Computed properties of Rb6OTe2 (Fm-3m)

This crystal was built from Cs6OTe2 (Fm-3m; itself a constructed crystal) by replacing Cs by Rb.

Method
We optimised the atoms and lattice with plane-wave r2SCAN in our DFT code, keeping the symmetry. For comparison we relaxed it with the hybrid HSE06 (VASP) and PBEsol (our DFT code).

Computing times, on virtual CPUs of a shared AMD EPYC server
Method | k-points | One run
r2SCAN (our DFT code) | 4×4×4 | 31 s on 1 CPU
PBEsol (our DFT code) | 4×4×4 | 20 s on 1 CPU
r2SCAN+D3(BJ)-ATM (our DFT code) | 4×4×4 | 17 s on 1 CPU
DD-r2SCANH (our DFT code) | 2×2×2 | 59 s on 1 CPU
HSE06 (VASP) | 3×3×3 | not given
One run is the wall time to compute the 9-atom cell from scratch, at fixed geometry with those k-points, plus any analysis of its bands, orbitals and charges, which differs between methods. One run of DD-r2SCANH (our DFT code) leaves out the run for its permittivity. Semilocal runs correct the energies, forces and stresses of HSE06 (VASP) for a coarse k-mesh, and a single run's time leaves them out.

Spin-orbit coupling is left out of the properties listed below, though the crystal holds Te. The HSE06 k-mesh is coarse, which can put its gap about 0.05 eV off.

Structure
data_Rb6OTe2
_symmetry_space_group_name_H-M 'Fm-3m'
_symmetry_Int_Tables_number 225
_cell_length_a 11.092
_cell_length_b 11.092
_cell_length_c 11.092
_cell_angle_alpha 90
_cell_angle_beta 90
_cell_angle_gamma 90
loop_
_atom_site_label
_atom_site_fract_x
_atom_site_fract_y
_atom_site_fract_z
O1 0 0 0
Te1 0.25 0.25 0.25
Rb1 0 0 0.2373

Rb has 1 O at 2.63 and 4 Te at 3.92 Å.

Properties
Band gap (eV): r2SCAN gives 1.82, HSE06 gives 2.09, PBEsol gives 1.39
Formation energy (eV/atom): r2SCAN gives −1.191, HSE06 gives −1.053, PBEsol gives −1.012
Volume per atom (Å³): r2SCAN gives 37.91, HSE06 gives 38.70, PBEsol gives 36.52
Mean static permittivity: r2SCAN gives 8.7, PBEsol gives 10.0
Bulk modulus (GPa): PBEsol gives 13
Harmonic-mean electron mass (m_e): r2SCAN gives 0.320, HSE06 gives 0.300, PBEsol gives 0.253

In r2SCAN the gap is direct; the valence edge is mainly Te p. The hybrid DD-r2SCANH in our DFT code disagrees on the band gap, giving 3.08 eV.

Stability
At 0 K, r2SCAN finds no imaginary vibration at the zone centre, though the machine-learned potential MACE-MPA-0 finds it unstable, with imaginary vibration at the zone centre (down to 28i cm⁻¹).